Relaxed crystal structures

Mg31Ru32AlP32 (Cm), relaxed in r2SCAN:
{"group": "Cm", "cell": {"a": 18.952, "b": 15.554, "c": 12.948, "beta": 132.97}, "sites": [["Mg", "2a", 0, 0, 0], ["Mg", "2a", 0.0006, 0, 0.5003], ["Mg", "2a", 0.0839, 0, 0.8329], ["Mg", "2a", 0.085, 0, 0.3344], ["Mg", "2a", 0.4993, 0, 0.4983], ["Mg", "2a", 0.5002, 0, 0.0005], ["Mg", "2a", 0.5841, 0, 0.3339], ["Mg", "4b", 0.0006, 0.249, 0.4988], ["Mg", "4b", 0.0005, 0.2499, 0.9997], ["Mg", "4b", 0.0834, 0.2486, 0.8318], ["Mg", "4b", 0.0837, 0.2503, 0.3328], ["Mg", "4b", 0.2493, 0.3755, 0.9802], ["Mg", "4b", 0.2503, 0.3753, 0.4824], ["Mg", "4b", 0.2506, 0.125, 0.4818], ["Mg", "4b", 0.2506, 0.1251, 0.9822], ["Mg", "4b", 0.3333, 0.1259, 0.3144], ["Mg", "4b", 0.3334, 0.3752, 0.8159], ["Mg", "4b", 0.3343, 0.1255, 0.8155], ["Mg", "4b", 0.3343, 0.3733, 0.3165], ["Ru", "2a", 0.1915, 0, 0.2582], ["Ru", "2a", 0.1926, 0, 0.7581], ["Ru", "2a", 0.393, 0, 0.2092], ["Ru", "2a", 0.402, 0, 0.716], ["Ru", "2a", 0.6845, 0, 0.7608], ["Ru", "2a", 0.6921, 0, 0.2589], ["Ru", "2a", 0.8926, 0, 0.711], ["Ru", "2a", 0.8948, 0, 0.2121], ["Ru", "4b", 0.1426, 0.1247, 0.0566], ["Ru", "4b", 0.1431, 0.3762, 0.5582], ["Ru", "4b", 0.143, 0.3787, 0.0542], ["Ru", "4b", 0.1439, 0.1249, 0.5577], ["Ru", "4b", 0.1906, 0.2509, 0.2564], ["Ru", "4b", 0.191, 0.2505, 0.758], ["Ru", "4b", 0.3925, 0.2499, 0.2091], ["Ru", "4b", 0.3921, 0.2504, 0.7089], ["Ru", "4b", 0.4408, 0.126, 0.6038], ["Ru", "4b", 0.4413, 0.3751, 0.1056], ["Ru", "4b", 0.4413, 0.3755, 0.6058], ["Ru", "4b", 0.4415, 0.1249, 0.1052], ["Al", "2a", 0.589, 0, 0.848], ["P", "2a", 0.2334, 0, 0.1202], ["P", "2a", 0.2353, 0, 0.6209], ["P", "2a", 0.3515, 0, 0.9884], ["P", "2a", 0.3517, 0, 0.4878], ["P", "2a", 0.7327, 0, 0.6223], ["P", "2a", 0.7393, 0, 0.129], ["P", "2a", 0.8512, 0, 0.9894], ["P", "2a", 0.8516, 0, 0.4896], ["P", "4b", 0.0985, 0.3733, 0.692], ["P", "4b", 0.1011, 0.1252, 0.1946], ["P", "4b", 0.1015, 0.3755, 0.1947], ["P", "4b", 0.1019, 0.1247, 0.6954], ["P", "4b", 0.2313, 0.2507, 0.1179], ["P", "4b", 0.2324, 0.2506, 0.6198], ["P", "4b", 0.3512, 0.2501, 0.9884], ["P", "4b", 0.3508, 0.2507, 0.4877], ["P", "4b", 0.4826, 0.125, 0.3265], ["P", "4b", 0.4827, 0.3749, 0.8269], ["P", "4b", 0.4838, 0.127, 0.8264], ["P", "4b", 0.4837, 0.3744, 0.3272]]}

CaMg31Ru32P32 (Cm), relaxed in r2SCAN:
{"group": "Cm", "cell": {"a": 19.008, "b": 15.567, "c": 13.004, "beta": 133.06}, "sites": [["Ca", "2a", 0, 0, 0], ["Mg", "2a", 0.0002, 0, 0.4985], ["Mg", "2a", 0.4173, 0, 0.1661], ["Mg", "2a", 0.418, 0, 0.6658], ["Mg", "2a", 0.4996, 0, 0.4983], ["Mg", "2a", 0.5011, 0, 0.9989], ["Mg", "2a", 0.9175, 0, 0.6653], ["Mg", "2a", 0.9189, 0, 0.1671], ["Mg", "4b", 0.001, 0.2487, 0.9981], ["Mg", "4b", 0.001, 0.2504, 0.4989], ["Mg", "4b", 0.1668, 0.1241, 0.6825], ["Mg", "4b", 0.1673, 0.3751, 0.1824], ["Mg", "4b", 0.1674, 0.3759, 0.682], ["Mg", "4b", 0.17, 0.128, 0.1843], ["Mg", "4b", 0.2495, 0.3761, 0.5135], ["Mg", "4b", 0.2509, 0.1251, 0.0157], ["Mg", "4b", 0.251, 0.1249, 0.5168], ["Mg", "4b", 0.2515, 0.3759, 0.0163], ["Mg", "4b", 0.4166, 0.2503, 0.1638], ["Mg", "4b", 0.4171, 0.2496, 0.6649], ["Ru", "2a", 0.1084, 0, 0.7877], ["Ru", "2a", 0.1129, 0, 0.2996], ["Ru", "2a", 0.3088, 0, 0.2392], ["Ru", "2a", 0.3111, 0, 0.7426], ["Ru", "2a", 0.6073, 0, 0.2869], ["Ru", "2a", 0.6088, 0, 0.7892], ["Ru", "2a", 0.8038, 0, 0.7313], ["Ru", "2a", 0.8104, 0, 0.2404], ["Ru", "4b", 0.0585, 0.375, 0.3915], ["Ru", "4b", 0.0598, 0.126, 0.3931], ["Ru", "4b", 0.0609, 0.127, 0.8913], ["Ru", "4b", 0.0605, 0.3745, 0.8931], ["Ru", "4b", 0.1078, 0.2509, 0.7872], ["Ru", "4b", 0.1087, 0.2519, 0.2898], ["Ru", "4b", 0.3092, 0.2478, 0.7394], ["Ru", "4b", 0.3105, 0.2501, 0.2409], ["Ru", "4b", 0.3571, 0.372, 0.9394], ["Ru", "4b", 0.3581, 0.1248, 0.4411], ["Ru", "4b", 0.3582, 0.1259, 0.9412], ["Ru", "4b", 0.3583, 0.3749, 0.4407], ["P", "2a", 0.1505, 0, 0.0071], ["P", "2a", 0.1503, 0, 0.5128], ["P", "2a", 0.2679, 0, 0.3785], ["P", "2a", 0.2695, 0, 0.8795], ["P", "2a", 0.6471, 0, 0.5066], ["P", "2a", 0.6499, 0, 0.0093], ["P", "2a", 0.7685, 0, 0.3779], ["P", "2a", 0.7707, 0, 0.8784], ["P", "4b", 0.0182, 0.1253, 0.6711], ["P", "4b", 0.0175, 0.3755, 0.171], ["P", "4b", 0.0185, 0.3757, 0.6714], ["P", "4b", 0.0203, 0.1261, 0.1752], ["P", "4b", 0.1498, 0.2506, 0.5097], ["P", "4b", 0.1511, 0.2505, 0.01], ["P", "4b", 0.2662, 0.2493, 0.8757], ["P", "4b", 0.2687, 0.2504, 0.379], ["P", "4b", 0.3957, 0.3736, 0.7968], ["P", "4b", 0.3993, 0.1248, 0.303], ["P", "4b", 0.4003, 0.3749, 0.3038], ["P", "4b", 0.4008, 0.1243, 0.804]]}

Mg31Ru32SnP32 (Cm), relaxed in r2SCAN:
{"group": "Cm", "cell": {"a": 18.976, "b": 15.595, "c": 12.97, "beta": 132.97}, "sites": [["Mg", "2a", 0, 0, 0], ["Mg", "2a", 0, 0, 0.4994], ["Mg", "2a", 0.0839, 0, 0.8322], ["Mg", "2a", 0.0852, 0, 0.3341], ["Mg", "2a", 0.4982, 0, 0.4967], ["Mg", "2a", 0.4991, 0, 0.001], ["Mg", "2a", 0.5829, 0, 0.3327], ["Mg", "4b", 0.0819, 0.2492, 0.8297], ["Mg", "4b", 0.0829, 0.2505, 0.3314], ["Mg", "4b", 0.2493, 0.3764, 0.4808], ["Mg", "4b", 0.2502, 0.1249, 0.4812], ["Mg", "4b", 0.2501, 0.1254, 0.9819], ["Mg", "4b", 0.2512, 0.3728, 0.9818], ["Mg", "4b", 0.3322, 0.126, 0.8153], ["Mg", "4b", 0.3324, 0.3755, 0.8146], ["Mg", "4b", 0.3326, 0.1263, 0.3137], ["Mg", "4b", 0.3343, 0.3708, 0.3172], ["Mg", "4b", 0.4999, 0.251, 0.9993], ["Mg", "4b", 0.4998, 0.2523, 0.497], ["Ru", "2a", 0.1918, 0, 0.258], ["Ru", "2a", 0.1929, 0, 0.7579], ["Ru", "2a", 0.3927, 0, 0.2091], ["Ru", "2a", 0.4023, 0, 0.7164], ["Ru", "2a", 0.6844, 0, 0.757], ["Ru", "2a", 0.6926, 0, 0.2609], ["Ru", "2a", 0.8931, 0, 0.7115], ["Ru", "2a", 0.8957, 0, 0.2128], ["Ru", "4b", 0.1421, 0.1247, 0.0559], ["Ru", "4b", 0.1415, 0.3759, 0.5554], ["Ru", "4b", 0.1437, 0.1239, 0.5569], ["Ru", "4b", 0.1436, 0.3796, 0.0554], ["Ru", "4b", 0.1893, 0.2509, 0.2549], ["Ru", "4b", 0.1903, 0.2502, 0.7566], ["Ru", "4b", 0.3892, 0.2538, 0.7059], ["Ru", "4b", 0.3916, 0.2499, 0.2077], ["Ru", "4b", 0.4388, 0.1283, 0.602], ["Ru", "4b", 0.4409, 0.1248, 0.1045], ["Ru", "4b", 0.4413, 0.3748, 0.1053], ["Ru", "4b", 0.441, 0.3753, 0.6049], ["Sn", "2a", 0.5921, 0, 0.851], ["P", "2a", 0.2332, 0, 0.12], ["P", "2a", 0.2362, 0, 0.6211], ["P", "2a", 0.3511, 0, 0.9887], ["P", "2a", 0.3522, 0, 0.4888], ["P", "2a", 0.7322, 0, 0.6212], ["P", "2a", 0.7466, 0, 0.1432], ["P", "2a", 0.8525, 0, 0.491], ["P", "2a", 0.8518, 0, 0.9897], ["P", "4b", 0.0968, 0.3715, 0.6862], ["P", "4b", 0.1012, 0.1249, 0.1943], ["P", "4b", 0.1011, 0.3757, 0.1943], ["P", "4b", 0.1017, 0.1242, 0.6946], ["P", "4b", 0.2299, 0.2507, 0.1164], ["P", "4b", 0.2302, 0.2505, 0.6172], ["P", "4b", 0.3485, 0.2515, 0.4855], ["P", "4b", 0.3509, 0.25, 0.9874], ["P", "4b", 0.4779, 0.1316, 0.8235], ["P", "4b", 0.4815, 0.1252, 0.3248], ["P", "4b", 0.483, 0.3757, 0.827], ["P", "4b", 0.4838, 0.374, 0.3263]]}

Mg31Ru32PbP32 (Cm), relaxed in r2SCAN:
{"group": "Cm", "cell": {"a": 18.998, "b": 15.606, "c": 12.994, "beta": 133.02}, "sites": [["Mg", "2a", 0, 0, 0], ["Mg", "2a", 0.0004, 0, 0.5012], ["Mg", "2a", 0.0843, 0, 0.3336], ["Mg", "2a", 0.085, 0, 0.8349], ["Mg", "2a", 0.4994, 0, 0.5024], ["Mg", "2a", 0.4988, 0, 0.9983], ["Mg", "2a", 0.5829, 0, 0.8335], ["Mg", "4b", 0, 0.2474, 0.9981], ["Mg", "4b", 0.0002, 0.2487, 0.5008], ["Mg", "4b", 0.082, 0.2498, 0.3311], ["Mg", "4b", 0.0832, 0.2503, 0.8325], ["Mg", "4b", 0.2495, 0.3765, 0.9818], ["Mg", "4b", 0.2504, 0.1254, 0.4834], ["Mg", "4b", 0.2503, 0.1249, 0.9824], ["Mg", "4b", 0.2522, 0.3721, 0.4843], ["Mg", "4b", 0.3319, 0.126, 0.317], ["Mg", "4b", 0.3325, 0.3754, 0.3155], ["Mg", "4b", 0.3331, 0.1259, 0.8157], ["Mg", "4b", 0.3347, 0.3707, 0.8189], ["Ru", "2a", 0.1919, 0, 0.759], ["Ru", "2a", 0.1931, 0, 0.2596], ["Ru", "2a", 0.3931, 0, 0.7109], ["Ru", "2a", 0.3984, 0, 0.2146], ["Ru", "2a", 0.6874, 0, 0.2551], ["Ru", "2a", 0.6929, 0, 0.7628], ["Ru", "2a", 0.8939, 0, 0.2127], ["Ru", "2a", 0.895, 0, 0.7127], ["Ru", "4b", 0.1412, 0.3747, 0.0549], ["Ru", "4b", 0.1425, 0.1247, 0.5575], ["Ru", "4b", 0.1437, 0.1231, 0.0579], ["Ru", "4b", 0.1447, 0.3775, 0.5605], ["Ru", "4b", 0.1899, 0.2501, 0.7572], ["Ru", "4b", 0.1909, 0.2493, 0.2578], ["Ru", "4b", 0.3891, 0.2548, 0.2068], ["Ru", "4b", 0.3918, 0.2501, 0.7089], ["Ru", "4b", 0.4386, 0.1284, 0.1037], ["Ru", "4b", 0.441, 0.1249, 0.6059], ["Ru", "4b", 0.4414, 0.375, 0.1061], ["Ru", "4b", 0.4417, 0.3746, 0.6067], ["Pb", "2a", 0.5919, 0, 0.3486], ["P", "2a", 0.2334, 0, 0.6214], ["P", "2a", 0.2365, 0, 0.1229], ["P", "2a", 0.3515, 0, 0.4907], ["P", "2a", 0.3521, 0, 0.9901], ["P", "2a", 0.7324, 0, 0.1213], ["P", "2a", 0.7463, 0, 0.6456], ["P", "2a", 0.8522, 0, 0.4904], ["P", "2a", 0.853, 0, 0.9926], ["P", "4b", 0.0981, 0.3708, 0.1865], ["P", "4b", 0.1015, 0.3754, 0.6963], ["P", "4b", 0.1019, 0.124, 0.1957], ["P", "4b", 0.1015, 0.1245, 0.696], ["P", "4b", 0.2303, 0.2499, 0.1179], ["P", "4b", 0.2306, 0.2501, 0.6187], ["P", "4b", 0.3487, 0.2513, 0.9871], ["P", "4b", 0.3512, 0.25, 0.4886], ["P", "4b", 0.4763, 0.1323, 0.3243], ["P", "4b", 0.4817, 0.1254, 0.8257], ["P", "4b", 0.4837, 0.3743, 0.827], ["P", "4b", 0.4836, 0.3759, 0.3285]]}

BaMg31Ru32P32 (Cm), no spin, relaxed in r2SCAN:
{"group": "Cm", "cell": {"a": 19.075, "b": 15.616, "c": 13.067, "beta": 133.1}, "sites": [["Ba", "2a", -0.002, 0, -0.0013], ["Mg", "2a", 0.0026, 0, 0.504], ["Mg", "2a", 0.0822, 0, 0.832], ["Mg", "2a", 0.0853, 0, 0.3397], ["Mg", "2a", 0.5007, 0, 0.0027], ["Mg", "2a", 0.5039, 0, 0.5041], ["Mg", "2a", 0.5848, 0, 0.3376], ["Mg", "2a", 0.5853, 0, 0.835], ["Mg", "4b", 0.002, 0.248, 0.0055], ["Mg", "4b", 0.0013, 0.2508, 0.5027], ["Mg", "4b", 0.0847, 0.2509, 0.337], ["Mg", "4b", 0.0859, 0.2507, 0.8382], ["Mg", "4b", 0.2502, 0.1234, 0.9853], ["Mg", "4b", 0.2499, 0.3724, 0.9864], ["Mg", "4b", 0.2518, 0.3751, 0.4855], ["Mg", "4b", 0.2551, 0.1227, 0.4938], ["Mg", "4b", 0.3289, 0.3669, 0.8161], ["Mg", "4b", 0.3353, 0.1239, 0.3206], ["Mg", "4b", 0.3349, 0.1252, 0.8201], ["Mg", "4b", 0.3359, 0.3766, 0.3193], ["Ru", "2a", 0.1916, 0, 0.7619], ["Ru", "2a", 0.2031, 0, 0.2772], ["Ru", "2a", 0.3937, 0, 0.2131], ["Ru", "2a", 0.3959, 0, 0.7169], ["Ru", "2a", 0.6901, 0, 0.2581], ["Ru", "2a", 0.6962, 0, 0.7653], ["Ru", "2a", 0.8879, 0, 0.6942], ["Ru", "2a", 0.893, 0, 0.2167], ["Ru", "4b", 0.1438, 0.1246, 0.5613], ["Ru", "4b", 0.1438, 0.3738, 0.0602], ["Ru", "4b", 0.1442, 0.3757, 0.5606], ["Ru", "4b", 0.1468, 0.1307, 0.0651], ["Ru", "4b", 0.1907, 0.2497, 0.7601], ["Ru", "4b", 0.1948, 0.256, 0.2645], ["Ru", "4b", 0.3921, 0.2453, 0.7094], ["Ru", "4b", 0.3941, 0.2473, 0.2158], ["Ru", "4b", 0.4372, 0.3714, 0.1111], ["Ru", "4b", 0.4415, 0.1257, 0.1089], ["Ru", "4b", 0.4427, 0.3723, 0.6071], ["Ru", "4b", 0.4447, 0.1242, 0.6107], ["P", "2a", 0.2314, 0, 0.1246], ["P", "2a", 0.2343, 0, 0.6258], ["P", "2a", 0.3526, 0, 0.9938], ["P", "2a", 0.3578, 0, 0.4981], ["P", "2a", 0.7313, 0, 0.1218], ["P", "2a", 0.7366, 0, 0.6255], ["P", "2a", 0.8452, 0, 0.9979], ["P", "2a", 0.8523, 0, 0.4871], ["P", "4b", 0.1005, 0.3767, 0.1971], ["P", "4b", 0.1017, 0.125, 0.6972], ["P", "4b", 0.1033, 0.3756, 0.698], ["P", "4b", 0.1147, 0.13, 0.217], ["P", "4b", 0.2319, 0.2491, 0.6209], ["P", "4b", 0.2373, 0.2513, 0.1285], ["P", "4b", 0.3502, 0.2485, 0.9919], ["P", "4b", 0.3529, 0.2485, 0.4919], ["P", "4b", 0.4803, 0.3695, 0.8196], ["P", "4b", 0.4838, 0.1236, 0.3308], ["P", "4b", 0.4833, 0.3738, 0.3313], ["P", "4b", 0.4852, 0.1238, 0.831]]}
